Computed properties of Sc4FeNiC8 (I222)

Sc4FeNiC8 was built from Sc2FeC4 (Ibam; itself a constructed crystal) by replacing 50% of the Fe by Ni in an ordered pattern.

How was it computed?
We optimised the atoms and lattice with plane-wave r2SCAN in VASP, keeping the symmetry. For comparison we relaxed it with PBEsol (VASP) and the machine-learned potential PET-OMat-S.

Computing times, on virtual CPUs of a shared AMD EPYC server
Method | k-points | One run
r2SCAN (VASP) | 8×8×8 | 38 min on 16 CPUs
PBEsol (VASP) | 8×8×8 | 9.6 min on 16 CPUs
PET-OMat-S | n/a | under 1 s on 1 CPU
One run is the wall time to compute the 14-atom cell from scratch, at fixed geometry with those k-points, plus any analysis of its bands, orbitals and charges, which differs between methods.

r2SCAN tends to overstate a metal's moments. The formation energy's elemental references include diamond-cubic C. The spins were started parallel, and another order may lie lower.

Where are the atoms?
data_Sc4FeNiC8
_symmetry_space_group_name_H-M 'I222'
_symmetry_Int_Tables_number 23
_cell_length_a 4.802
_cell_length_b 7.342
_cell_length_c 8.881
_cell_angle_alpha 90
_cell_angle_beta 90
_cell_angle_gamma 90
loop_
_atom_site_label
_atom_site_fract_x
_atom_site_fract_y
_atom_site_fract_z
C1 0.252 0.1488 0.3692
C2 0.2344 0.3222 0.4168
Sc1 0.2495 0.3486 0.145
Ni1 0 0 0
Fe1 0.5 0 0

What is known of its stability?
At 0 K, PET-OMat-S finds no imaginary vibration at the zone centre. Its r2SCAN energy of mixing from Sc2FeC4 and Sc2NiC4 in the Ibam structure is −5 meV/atom.

What does the calculation predict?
Method | Formation energy (eV/atom) | Spin moment per atom (μB) | Volume per atom (Å³) | Bulk modulus (GPa)
r2SCAN | −0.423 | 0.09 | 11.18 | n/a
PBEsol | −0.332 | 0.00 | 10.88 | n/a
PET-OMat-S | −0.350 | n/a | 11.22 | 150

It has no band gap in r2SCAN.